Relaxed crystal structures

Sr2Re6S11 (R-3c), relaxed in r2SCAN:
{"group": "R-3c", "cell": {"a": 9.139, "c": 31.617}, "sites": [["Sr", "12c", 0, 0, 0.1895], ["Re", "36f", 0.0271, 0.1761, 0.4659], ["S", "12c", 0, 0, 0.0925], ["S", "18e", 0.7437, 0, 0.25], ["S", "36f", 0.006, 0.3899, 0.1969]]}

SrSnS3 (Pnma), relaxed in r2SCAN:
{"group": "Pnma", "cell": {"a": 8.345, "b": 3.888, "c": 14.167}, "sites": [["Sr", "4c", 0.4245, 0.25, 0.8228], ["Sn", "4c", 0.1726, 0.25, 0.0575], ["S", "4c", 0.2964, 0.25, 0.2148], ["S", "4c", 0.1527, 0.25, 0.4947], ["S", "4c", 0.0255, 0.25, 0.8957]]}

SrIn2S4 (Fddd), relaxed in r2SCAN:
{"group": "Fddd", "origin": 2, "cell": {"a": 21.103, "b": 21.279, "c": 13.117}, "sites": [["Sr", "8a", 0.125, 0.125, 0.125], ["Sr", "8b", 0.125, 0.125, 0.625], ["Sr", "16e", 0.8781, 0.125, 0.125], ["In", "32h", 0.0001, 0.9464, 0.0909], ["In", "32h", -0.0008, 0.9876, 0.6257], ["S", "32h", 0.0884, -0.0003, -0.0012], ["S", "32h", 0.0878, -0.0001, 0.5015], ["S", "32h", 0.0014, 0.094, 0.2452], ["S", "32h", -0.0013, 0.086, 0.7316]]}

Rb2SrS2 (Ibam), relaxed in r2SCAN:
{"group": "Ibam", "cell": {"a": 7.934, "b": 12.87, "c": 7.468}, "sites": [["Rb", "8j", 0.1225, 0.352, 0], ["Sr", "4a", 0, 0, 0.25], ["S", "8j", 0.2153, 0.1046, 0]]}

Rb6SrS4 (P63mc), relaxed in r2SCAN:
{"group": "P6_3mc", "cell": {"a": 10.766, "c": 8.109}, "sites": [["Rb", "6c", 0.1446, 0.8554, 0.395], ["Rb", "6c", 0.4687, 0.5313, 0.715], ["Sr", "2b", "1/3", "2/3", 0.1017], ["S", "2b", "1/3", "2/3", 0.4518], ["S", "6c", 0.1884, 0.8116, -0.0074]]}

Cs4SrS3 (Cmc21), relaxed in r2SCAN:
{"group": "Cmc2_1", "cell": {"a": 16.304, "b": 9.789, "c": 7.929}, "sites": [["Cs", "8b", 0.129, 0.3466, 0.49], ["Cs", "8b", 0.1913, 0.9947, 0.214], ["Sr", "4a", 0, 0.1794, 0.02], ["S", "8b", 0.1602, 0.303, -0.0408], ["S", "4a", 0, 0.0913, 0.3741]]}

Rb34Sr7S24 (P1), relaxed in r2SCAN:
{"group": "P1", "cell": {"a": 18.662, "b": 18.389, "c": 8.135, "alpha": 89.74, "beta": 90.19, "gamma": 120.05}, "sites": [["Sr", "1a", 0.169, 0.006, 0.364], ["Sr", "1a", 0.3426, 0.0051, 0.0953], ["Sr", "1a", 0.6691, 0.6622, 0.085], ["Sr", "1a", 0.0069, 0.3311, 0.0813], ["Sr", "1a", 0.6693, -0.0012, 0.5799], ["Sr", "1a", 0.0098, 0.676, 0.5733], ["Sr", "1a", 0.3338, 0.3185, 0.5587], ["S", "1a", 0.3202, -0.0048, 0.4452], ["S", "1a", 0.6742, 0.668, 0.4336], ["S", "1a", 0.0042, 0.3301, 0.4306], ["S", "1a", 0.6747, -0.0022, 0.9285], ["S", "1a", 0.007, 0.6706, 0.9216], ["S", "1a", 0.3332, 0.3308, 0.9058], ["S", "1a", 0.1873, -0.0101, 0.0108], ["S", "1a", 0.5249, 0.6624, 0.9738], ["S", "1a", 0.8636, 0.3342, 0.9719], ["S", "1a", 0.0069, 0.1841, 0.976], ["S", "1a", 0.339, 0.8562, 0.9832], ["S", "1a", 0.6734, 0.5179, 0.9772], ["S", "1a", 0.8166, 0.8075, 0.9754], ["S", "1a", 0.1517, 0.4762, 0.9679], ["S", "1a", 0.49, 0.1385, 0.9677], ["S", "1a", 0.8137, -0.0025, 0.4732], ["S", "1a", 0.1488, 0.6635, 0.475], ["S", "1a", 0.4919, 0.3395, 0.4976], ["S", "1a", 0.03, 0.8374, 0.4643], ["S", "1a", 0.3327, 0.4665, 0.4566], ["S", "1a", 0.6679, 0.1447, 0.4665], ["S", "1a", 0.1829, 0.1607, 0.484], ["S", "1a", 0.5235, 0.8514, 0.4745], ["S", "1a", 0.8653, 0.5295, 0.4671], ["Rb", "1a", 0.4806, 0.6597, 0.3737], ["Rb", "1a", 0.8157, 0.3342, 0.3702], ["Rb", "1a", 0.003, 0.1387, 0.3793], ["Rb", "1a", 0.337, 0.8088, 0.3795], ["Rb", "1a", 0.6742, 0.4782, 0.3781], ["Rb", "1a", 0.8644, 0.8573, 0.3747], ["Rb", "1a", 0.1933, 0.5173, 0.3679], ["Rb", "1a", 0.5181, 0.1904, 0.3693], ["Rb", "1a", 0.8594, -0.0029, 0.8736], ["Rb", "1a", 0.1967, 0.6649, 0.871], ["Rb", "1a", 0.519, 0.327, 0.9003], ["Rb", "1a", 0.0049, 0.8602, 0.8709], ["Rb", "1a", 0.3383, 0.5166, 0.8605], ["Rb", "1a", 0.6756, 0.191, 0.8652], ["Rb", "1a", 0.1556, 0.142, 0.8967], ["Rb", "1a", 0.4826, 0.8094, 0.8788], ["Rb", "1a", 0.8174, 0.4766, 0.8655], ["Rb", "1a", 0.4697, -0.0019, 0.6884], ["Rb", "1a", 0.8016, 0.6607, 0.7011], ["Rb", "1a", 0.1424, 0.3288, 0.6952], ["Rb", "1a", 0.008, 0.4701, 0.6901], ["Rb", "1a", 0.3422, 0.1402, 0.7244], ["Rb", "1a", 0.67, 0.8002, 0.6986], ["Rb", "1a", 0.5334, 0.522, 0.6938], ["Rb", "1a", 0.8711, 0.1956, 0.6969], ["Rb", "1a", 0.2001, 0.8604, 0.7196], ["Rb", "1a", 0.5419, 0.0015, 0.1837], ["Rb", "1a", 0.8715, 0.6694, 0.1846], ["Rb", "1a", 0.203, 0.322, 0.1839], ["Rb", "1a", 0.005, 0.5308, 0.1902], ["Rb", "1a", 0.6705, 0.8602, 0.2001], ["Rb", "1a", 0.4665, 0.4548, 0.1886], ["Rb", "1a", 0.8073, 0.1351, 0.1959], ["Rb", "1a", 0.146, 0.7986, 0.1899]]}

Rb34Sr7S24 (P1), relaxed in r2SCAN:
{"group": "P1", "cell": {"a": 10.77, "b": 31.852, "c": 8.157, "alpha": 90.59, "beta": 90.11, "gamma": 59.9}, "sites": [["Sr", "1a", 0.325, 0.948, 0.405], ["Sr", "1a", 0.6703, 0.8897, 0.1081], ["Sr", "1a", 0.6707, 0.2176, 0.0832], ["Sr", "1a", 0.6664, 0.5552, 0.0992], ["Sr", "1a", 0.3418, 0.1012, 0.5882], ["Sr", "1a", 0.3333, 0.4432, 0.5947], ["Sr", "1a", 0.3311, 0.7837, 0.6039], ["S", "1a", 0.6427, 0.8881, 0.4551], ["S", "1a", 0.6685, 0.2195, 0.4319], ["S", "1a", 0.6639, 0.5565, 0.448], ["S", "1a", 0.3292, 0.1112, 0.9347], ["S", "1a", 0.3334, 0.4433, 0.9433], ["S", "1a", 0.3417, 0.7787, 0.9506], ["S", "1a", 0.3698, 0.9352, 0.0551], ["S", "1a", 0.3787, 0.2678, 0.9812], ["S", "1a", 0.376, 0.6052, 0.9922], ["S", "1a", 0.8318, 0.9336, 0.0255], ["S", "1a", 0.8129, 0.2676, 0.9789], ["S", "1a", 0.8136, 0.6032, 0.9926], ["S", "1a", 0.8171, 0.7919, 0.9961], ["S", "1a", 0.8224, 0.1197, 0.9673], ["S", "1a", 0.8122, 0.4575, 0.9863], ["S", "1a", 0.1977, 0.0511, 0.4663], ["S", "1a", 0.1877, 0.3944, 0.484], ["S", "1a", 0.1833, 0.7359, 0.4931], ["S", "1a", 0.6239, 0.0657, 0.4711], ["S", "1a", 0.623, 0.3948, 0.4843], ["S", "1a", 0.6218, 0.7297, 0.4991], ["S", "1a", 0.1893, 0.2007, 0.4794], ["S", "1a", 0.1894, 0.5415, 0.4895], ["S", "1a", 0.2084, 0.8845, 0.504], ["Rb", "1a", 0.29, 0.2811, 0.3835], ["Rb", "1a", 0.288, 0.6205, 0.3935], ["Rb", "1a", 0.8475, 0.9531, 0.424], ["Rb", "1a", 0.8574, 0.2817, 0.3802], ["Rb", "1a", 0.8563, 0.6177, 0.3929], ["Rb", "1a", 0.8564, 0.7629, 0.3964], ["Rb", "1a", 0.8635, 0.091, 0.3632], ["Rb", "1a", 0.8561, 0.4277, 0.3849], ["Rb", "1a", 0.1663, 0.0409, 0.8812], ["Rb", "1a", 0.1459, 0.3791, 0.8841], ["Rb", "1a", 0.1491, 0.7169, 0.891], ["Rb", "1a", 0.7081, 0.0428, 0.8711], ["Rb", "1a", 0.711, 0.3794, 0.8838], ["Rb", "1a", 0.7176, 0.7136, 0.8918], ["Rb", "1a", 0.1467, 0.2336, 0.8749], ["Rb", "1a", 0.1464, 0.5698, 0.8926], ["Rb", "1a", 0.1461, 0.9063, 0.9132], ["Rb", "1a", 0.914, 0.8492, 0.72], ["Rb", "1a", 0.9405, 0.1731, 0.6974], ["Rb", "1a", 0.9367, 0.5092, 0.7102], ["Rb", "1a", 0.5337, 0.3091, 0.7031], ["Rb", "1a", 0.5327, 0.6476, 0.7166], ["Rb", "1a", 0.5293, 0.8447, 0.7426], ["Rb", "1a", 0.5374, 0.1714, 0.6948], ["Rb", "1a", 0.5317, 0.5099, 0.7096], ["Rb", "1a", 0.0643, 0.1522, 0.1975], ["Rb", "1a", 0.0651, 0.4879, 0.2082], ["Rb", "1a", 0.0721, 0.8256, 0.2112], ["Rb", "1a", 0.4835, 0.0212, 0.1903], ["Rb", "1a", 0.4707, 0.3506, 0.2047], ["Rb", "1a", 0.4699, 0.688, 0.2177], ["Rb", "1a", 0.4648, 0.1556, 0.2007], ["Rb", "1a", 0.4688, 0.4883, 0.2103], ["Rb", "1a", 0.4854, 0.8198, 0.2217]]}

Cs34Sr7S24 (P1), relaxed in r2SCAN:
{"group": "P1", "cell": {"a": 19.327, "b": 19.04, "c": 8.546, "alpha": 90.82, "beta": 89.58, "gamma": 120.04}, "sites": [["Sr", "1a", 0.168, 0.008, 0.43], ["Sr", "1a", 0.3341, 0.0061, 0.1408], ["Sr", "1a", 0.6644, 0.6676, 0.1274], ["Sr", "1a", 0.0015, 0.3354, 0.1277], ["Sr", "1a", 0.6643, 0.0044, 0.6365], ["Sr", "1a", 0.007, 0.6849, 0.6244], ["Sr", "1a", 0.3282, 0.3184, 0.6193], ["S", "1a", 0.3143, 0.9965, 0.4741], ["S", "1a", 0.6685, 0.6713, 0.4621], ["S", "1a", 0, 0.3348, 0.4628], ["S", "1a", 0.6684, 0.004, 0.9712], ["S", "1a", 0.0008, 0.6759, 0.9574], ["S", "1a", 0.3296, 0.336, 0.9522], ["S", "1a", 0.1824, 0.9976, 0.0949], ["S", "1a", 0.5239, 0.6687, 0.0272], ["S", "1a", 0.8631, 0.3411, 0.0277], ["S", "1a", 0.0037, 0.1931, 0.0196], ["S", "1a", 0.3343, 0.8636, 0.0333], ["S", "1a", 0.6668, 0.5265, 0.0118], ["S", "1a", 0.807, 0.8101, 0.028], ["S", "1a", 0.1422, 0.4772, 0.0205], ["S", "1a", 0.4815, 0.1446, 0.0582], ["S", "1a", 0.805, 0.0033, 0.5263], ["S", "1a", 0.1411, 0.6698, 0.5302], ["S", "1a", 0.4788, 0.3452, 0.5093], ["S", "1a", 0.0301, 0.8455, 0.5277], ["S", "1a", 0.327, 0.4633, 0.518], ["S", "1a", 0.6664, 0.1485, 0.5357], ["S", "1a", 0.1868, 0.1686, 0.5023], ["S", "1a", 0.5229, 0.8606, 0.5321], ["S", "1a", 0.866, 0.5426, 0.5155], ["Cs", "1a", 0.4745, 0.6648, 0.4242], ["Cs", "1a", 0.8119, 0.3412, 0.4219], ["Cs", "1a", 0.9993, 0.1406, 0.4139], ["Cs", "1a", 0.3328, 0.8158, 0.4298], ["Cs", "1a", 0.6689, 0.4801, 0.404], ["Cs", "1a", 0.8605, 0.8636, 0.424], ["Cs", "1a", 0.1896, 0.5225, 0.4175], ["Cs", "1a", 0.508, 0.1859, 0.4593], ["Cs", "1a", 0.854, 0.0029, 0.9205], ["Cs", "1a", 0.1907, 0.6705, 0.9187], ["Cs", "1a", 0.5145, 0.3254, 0.9032], ["Cs", "1a", 0.0002, 0.8664, 0.9334], ["Cs", "1a", 0.333, 0.5226, 0.9104], ["Cs", "1a", 0.6698, 0.1951, 0.9353], ["Cs", "1a", 0.1517, 0.1395, 0.9125], ["Cs", "1a", 0.4786, 0.816, 0.9283], ["Cs", "1a", 0.8137, 0.483, 0.9074], ["Cs", "1a", 0.4617, 0.008, 0.7494], ["Cs", "1a", 0.7975, 0.668, 0.7383], ["Cs", "1a", 0.1354, 0.3329, 0.7371], ["Cs", "1a", 0.0033, 0.4756, 0.7357], ["Cs", "1a", 0.3426, 0.2076, 0.2188], ["Cs", "1a", 0.6644, 0.8042, 0.7421], ["Cs", "1a", 0.5282, 0.5286, 0.73], ["Cs", "1a", 0.8663, 0.2025, 0.7394], ["Cs", "1a", 0.1994, 0.8746, 0.7706], ["Cs", "1a", 0.5359, 0.0069, 0.2454], ["Cs", "1a", 0.8661, 0.6747, 0.2298], ["Cs", "1a", 0.1953, 0.3274, 0.2307], ["Cs", "1a", 0.0017, 0.5379, 0.2338], ["Cs", "1a", 0.6651, 0.8662, 0.2449], ["Cs", "1a", 0.4653, 0.4693, 0.2293], ["Cs", "1a", 0.8028, 0.1401, 0.248], ["Cs", "1a", 0.1394, 0.8017, 0.2403]]}

SrGa2S4 (Fddd), relaxed in r2SCAN:
{"group": "Fddd", "origin": 2, "cell": {"a": 21.033, "b": 20.601, "c": 12.255}, "sites": [["Sr", "8a", 0.125, 0.125, 0.125], ["Sr", "8b", 0.125, 0.125, 0.625], ["Sr", "16e", 0.8767, 0.125, 0.125], ["Ga", "32h", 0.0002, 0.9463, 0.0858], ["Ga", "32h", 0.9995, 0.9873, 0.6234], ["S", "32h", 0.0818, 0, 0.9989], ["S", "32h", 0.0815, -0.0003, 0.5012], ["S", "32h", 0.001, 0.0951, 0.2563], ["S", "32h", 0.999, 0.0772, 0.735]]}

Cs6SrS4 (P63mc), relaxed in r2SCAN:
{"group": "P6_3mc", "cell": {"a": 11.205, "c": 8.451}, "sites": [["Cs", "6c", 0.1451, 0.8549, 0.395], ["Cs", "6c", 0.4688, 0.5312, 0.7105], ["Sr", "2b", "1/3", "2/3", 0.0998], ["S", "2b", "1/3", "2/3", 0.4381], ["S", "6c", 0.1925, 0.8075, 0.9946]]}

Cs34Sr7S24 (P1), relaxed in r2SCAN:
{"group": "P1", "cell": {"a": 19.289, "b": 19.474, "c": 8.37, "alpha": 88.98, "beta": 91.11, "gamma": 119.85}, "sites": [["Sr", "1a", 0.333, 0.135, 0.71], ["Sr", "1a", 0.3566, 0.0263, 0.1016], ["Sr", "1a", 0.6901, 0.6914, 0.1199], ["Sr", "1a", 0.0205, 0.3545, 0.1274], ["Sr", "1a", 0.6874, 0.0225, 0.6204], ["Sr", "1a", 0.0245, 0.6886, 0.6213], ["Sr", "1a", 0.3594, 0.3545, 0.6314], ["S", "1a", 0.3367, 0.0389, 0.4454], ["S", "1a", 0.6882, 0.6882, 0.4606], ["S", "1a", 0.0267, 0.3558, 0.4681], ["S", "1a", 0.694, 0.0242, 0.9619], ["S", "1a", 0.024, 0.6891, 0.9615], ["S", "1a", 0.3548, 0.3616, 0.9702], ["S", "1a", 0.2217, 0.0302, 0.9585], ["S", "1a", 0.5489, 0.6934, 1.01], ["S", "1a", 0.8776, 0.3522, 1.0126], ["S", "1a", 0.0251, 0.2158, 1.0319], ["S", "1a", 0.35, 0.8791, 0.0491], ["S", "1a", 0.691, 0.5515, 1.0196], ["S", "1a", 0.8339, 0.8302, 1.0164], ["S", "1a", 0.1629, 0.4944, 1.0232], ["S", "1a", 0.47, 0.1628, 0.9265], ["S", "1a", 0.8325, 0.0237, 0.5222], ["S", "1a", 0.1679, 0.691, 0.5221], ["S", "1a", 0.4966, 0.3499, 0.5253], ["S", "1a", 0.0243, 0.8292, 0.5107], ["S", "1a", 0.3559, 0.4933, 0.5188], ["S", "1a", 0.6965, 0.1658, 0.5037], ["S", "1a", 0.2293, 0.2003, 0.5461], ["S", "1a", 0.5531, 0.8798, 0.5012], ["S", "1a", 0.8836, 0.5481, 0.5168], ["Cs", "1a", 0.1502, 1.0176, 0.3652], ["Cs", "1a", 0.4985, 0.6891, 0.4093], ["Cs", "1a", 0.8335, 0.3557, 0.4138], ["Cs", "1a", 0.0268, 0.1687, 0.4409], ["Cs", "1a", 0.3649, 0.8518, 0.4538], ["Cs", "1a", 0.6893, 0.4991, 0.423], ["Cs", "1a", 0.8756, 0.8753, 0.424], ["Cs", "1a", 0.2135, 0.5463, 0.4232], ["Cs", "1a", 0.5349, 0.1901, 0.5214], ["Cs", "1a", 0.8792, 0.0228, 0.9258], ["Cs", "1a", 0.213, 0.6885, 0.9308], ["Cs", "1a", 0.5437, 0.3599, 0.9265], ["Cs", "1a", 0.0248, 0.8771, 0.9055], ["Cs", "1a", 0.3577, 0.5483, 0.9175], ["Cs", "1a", 0.6755, 0.1987, 0.9092], ["Cs", "1a", 0.1711, 0.1745, 0.9384], ["Cs", "1a", 0.4999, 0.8459, 0.9079], ["Cs", "1a", 0.8336, 0.4998, 0.9196], ["Cs", "1a", 0.8258, 0.6883, 0.7338], ["Cs", "1a", 0.1624, 0.3601, 0.7497], ["Cs", "1a", 0.0215, 0.4896, 0.7333], ["Cs", "1a", 0.6889, 0.8264, 0.7283], ["Cs", "1a", 0.5538, 0.5573, 0.7348], ["Cs", "1a", 0.8843, 0.2188, 0.7357], ["Cs", "1a", 0.2228, 0.8842, 0.7243], ["Cs", "1a", 0.556, 0.0204, 0.2275], ["Cs", "1a", 0.8875, 0.6894, 0.2291], ["Cs", "1a", 0.2203, 0.3569, 0.244], ["Cs", "1a", 0.0235, 0.5533, 0.2361], ["Cs", "1a", 0.3666, 0.2231, 0.2306], ["Cs", "1a", 0.6914, 0.8867, 0.2297], ["Cs", "1a", 0.494, 0.4936, 0.24], ["Cs", "1a", 0.8281, 0.1582, 0.2324], ["Cs", "1a", 0.1614, 0.8223, 0.2343]]}
